Relaxed structures: Fm-3m CaF2(110) on Immm CsO(011)

3 cells of CaF2(110) on 3 of CsO(011), with [001] along [11-1]; the film is strained by +2.6% and −1.4% in the plane and −0.6% along its normal. The learned potential PET-MAD placed the film on the substrate, for up to three pairs of terminations. DFT then relaxed up to 6 Å on each side of the interface, with the rest of the substrate held and the rest of the film rigid, and the same atoms of each slab alone.

The interface (30 Ca, 24 Cs, 60 F and 24 O atoms), relaxed in r2SCAN+rVV10:
138
Lattice="2.1404 4.9187 0 -10.7018 4.9187 0 0 0 50.4" pbc="T T F"
Cs -0.017 1.579 6.645
Cs -6.438 6.498 6.645
Cs -2.157 6.498 6.645
O -8.581 4.653 7.369
O -4.301 4.653 7.369
O -0.02 4.653 7.369
O -8.58 5.663 8.484
O -4.299 5.663 8.484
O -0.019 5.663 8.484
Cs -6.434 3.758 9.127
Cs -2.153 3.757 9.127
Cs -8.574 8.676 9.127
Cs -8.561 5.817 11.59
Cs -4.281 5.817 11.59
Cs 0 5.817 11.59
O -6.421 3.91 12.225
O -2.14 3.91 12.225
O -8.561 8.829 12.225
O -6.421 4.888 13.372
O -2.14 4.888 13.372
O -8.561 9.807 13.372
Cs -4.281 2.982 14.007
Cs 0 2.982 14.007
Cs -6.421 7.901 14.007
Cs 0 0.122 16.447
Cs -6.421 5.04 16.447
Cs -2.14 5.04 16.447
O -4.281 3.134 17.082
O 0 3.135 17.082
O -6.421 8.053 17.082
O -8.561 4.112 18.229
O -4.281 4.112 18.229
O 0 4.112 18.229
Cs -2.14 2.206 18.864
Cs -8.561 7.125 18.864
Cs -4.281 7.125 18.864
Cs -4.219 4.329 21.218
Cs 0.027 4.176 21.479
Cs -8.736 4.269 21.526
O -4.325 7.38 21.745
O -2.115 2.446 21.994
O -8.638 7.205 22.621
O -6.454 3.476 22.833
O -2.131 3.489 23.075
Cs -6.255 6.256 23.694
Cs -2.203 6.681 23.739
Cs -0.321 1.22 23.945
O -8.646 7.84 23.976
Ca -8.607 7.638 26.302
F -3.872 3.901 26.42
F 0.696 4.767 26.35
F -7.335 5.558 26.427
F -6.25 7.875 26.442
F -0.257 2.375 26.506
F -2.81 6.233 26.529
Ca -1.544 4.25 26.584
Ca -5.08 5.902 26.726
F -8.138 8.836 28.249
Ca -0.788 1.006 28.271
Ca -4.373 2.635 28.334
Ca -7.974 4.315 28.256
F -9.167 6.35 28.275
F -2.089 3.035 28.375
F -5.63 4.651 28.436
F -0.985 5.513 28.371
F -4.543 7.179 28.439
F -0.272 2.247 30.222
F 0.814 4.687 30.227
F -7.425 5.542 30.236
Ca -8.659 7.572 30.201
F -6.36 7.988 30.223
F -3.837 3.893 30.258
Ca -1.511 4.284 30.267
Ca -5.106 5.936 30.296
F -2.763 6.317 30.258
Ca -0.811 1.012 32.141
Ca -4.378 2.652 32.141
F -2.058 3.051 32.141
Ca -7.945 4.291 32.141
F -5.626 4.69 32.141
F -0.991 5.533 32.141
F -9.193 6.33 32.141
F -4.558 7.173 32.141
F -8.125 8.812 32.141
F -0.277 2.254 34.047
F -3.845 3.893 34.047
Ca -1.524 4.291 34.047
F 0.795 4.69 34.047
F -7.412 5.533 34.047
Ca -5.092 5.931 34.047
F -2.772 6.33 34.047
Ca -8.659 7.57 34.047
F -6.339 7.969 34.047
Ca -0.811 1.012 35.954
Ca -4.378 2.652 35.954
F -2.058 3.051 35.954
Ca -7.945 4.291 35.954
F -5.626 4.69 35.954
F -0.991 5.533 35.954
F -9.193 6.33 35.954
F -4.558 7.173 35.954
F -8.125 8.812 35.954
F -0.277 2.254 37.861
F -3.845 3.893 37.861
Ca -1.524 4.291 37.861
F 0.795 4.69 37.861
F -7.412 5.533 37.861
Ca -5.092 5.931 37.861
F -2.772 6.33 37.861
Ca -8.659 7.57 37.861
F -6.339 7.969 37.861
Ca -0.811 1.012 39.744
Ca -4.378 2.651 39.744
Ca -7.945 4.291 39.744
F -2.056 3.052 39.778
F -5.623 4.691 39.778
F -0.991 5.531 39.779
F -9.19 6.331 39.778
F -4.559 7.171 39.779
F -8.126 8.81 39.779
F -0.271 2.259 41.649
F -3.839 3.898 41.649
F -7.406 5.538 41.649
Ca -1.524 4.29 41.748
F 0.793 4.683 41.651
Ca -5.091 5.929 41.748
F -2.775 6.323 41.651
Ca -8.658 7.569 41.748
F -6.342 7.962 41.651
Ca -0.809 1.01 43.418
Ca -4.377 2.65 43.418
Ca -7.944 4.289 43.418
F -2.074 2.987 43.587
F -5.642 4.627 43.587
F -0.971 5.591 43.594
F -9.209 6.267 43.587
F -4.539 7.23 43.594
F -8.106 8.87 43.594

The strained slab of Fm-3m CaF2(110) alone (30 Ca and 60 F atoms), relaxed in r2SCAN+rVV10:
90
Lattice="2.1404 4.9187 0 -10.7018 4.9187 0 0 0 30.24" pbc="T T F"
F -0.273 2.332 6.553
F -3.84 3.971 6.552
F 0.765 4.655 6.553
F -7.408 5.611 6.553
F -2.802 6.294 6.554
F -6.37 7.934 6.553
Ca -1.538 4.313 6.706
Ca -5.105 5.953 6.706
Ca -8.672 7.593 6.706
Ca -0.824 1.034 8.385
Ca -4.392 2.674 8.385
Ca -7.959 4.314 8.385
F -2.075 3.067 8.479
F -5.642 4.707 8.479
F -1 5.56 8.479
F -9.209 6.347 8.479
F -4.568 7.2 8.479
F -8.135 8.839 8.479
F -0.293 2.275 10.351
F -3.86 3.914 10.351
Ca -1.538 4.314 10.383
F 0.784 4.713 10.351
F -7.427 5.554 10.351
Ca -5.105 5.953 10.383
F -2.783 6.353 10.351
Ca -8.672 7.593 10.383
F -6.351 7.992 10.351
Ca -0.825 1.035 12.261
Ca -4.392 2.674 12.261
F -2.072 3.073 12.261
Ca -7.959 4.314 12.261
F -5.64 4.713 12.261
F -1.005 5.556 12.261
F -9.207 6.352 12.261
F -4.572 7.195 12.261
F -8.139 8.835 12.261
F -0.291 2.277 14.167
F -3.859 3.916 14.167
Ca -1.538 4.314 14.167
F 0.781 4.713 14.167
F -7.426 5.556 14.167
Ca -5.106 5.953 14.167
F -2.786 6.352 14.167
Ca -8.673 7.593 14.167
F -6.353 7.992 14.167
Ca -0.825 1.035 16.074
Ca -4.392 2.674 16.074
F -2.072 3.073 16.074
Ca -7.959 4.314 16.074
F -5.64 4.713 16.074
F -1.005 5.556 16.074
F -9.207 6.352 16.074
F -4.572 7.195 16.074
F -8.139 8.835 16.074
F -0.291 2.277 17.981
F -3.859 3.916 17.981
Ca -1.538 4.314 17.98
F 0.781 4.713 17.981
F -7.426 5.556 17.981
Ca -5.106 5.953 17.98
F -2.786 6.352 17.981
Ca -8.673 7.593 17.98
F -6.353 7.992 17.981
Ca -0.825 1.034 19.864
Ca -4.392 2.674 19.864
F -2.07 3.075 19.898
Ca -7.959 4.313 19.864
F -5.637 4.714 19.898
F -1.005 5.554 19.899
F -9.204 6.354 19.898
F -4.572 7.194 19.899
F -8.14 8.833 19.899
F -0.285 2.281 21.769
F -3.853 3.921 21.769
F 0.779 4.706 21.771
F -7.42 5.561 21.769
F -2.789 6.345 21.771
F -6.356 7.985 21.771
Ca -1.538 4.312 21.868
Ca -5.105 5.952 21.868
Ca -8.672 7.592 21.868
Ca -0.823 1.033 23.538
Ca -4.391 2.672 23.538
Ca -7.958 4.312 23.538
F -2.088 3.01 23.707
F -5.656 4.65 23.707
F -0.985 5.613 23.714
F -9.223 6.289 23.707
F -4.553 7.253 23.714
F -8.12 8.893 23.714
